Relaxed crystal structures

Ba2La2NiTe2O12 (R-3), relaxed in r2SCAN+U:
{"group": "R-3", "cell": {"a": 5.701, "c": 27.694}, "sites": [["Ba", "6c", 0, 0, 0.1361], ["La", "6c", 0, 0, 0.2896], ["Ni", "3a", 0, 0, 0], ["Te", "6c", 0, 0, 0.4147], ["O", "18f", -0.0033, 0.4608, 0.8846], ["O", "18f", 0.0271, 0.5727, 0.296]]}

BaLa2Ni2O6 (I4/mmm), relaxed in r2SCAN+U:
{"group": "I4/mmm", "cell": {"a": 3.985, "c": 19.958}, "sites": [["Ba", "2a", 0, 0, 0], ["La", "4e", 0, 0, 0.1772], ["Ni", "4e", 0, 0, 0.3934], ["O", "8g", 0, 0.5, 0.097], ["O", "4e", 0, 0, 0.2934]]}
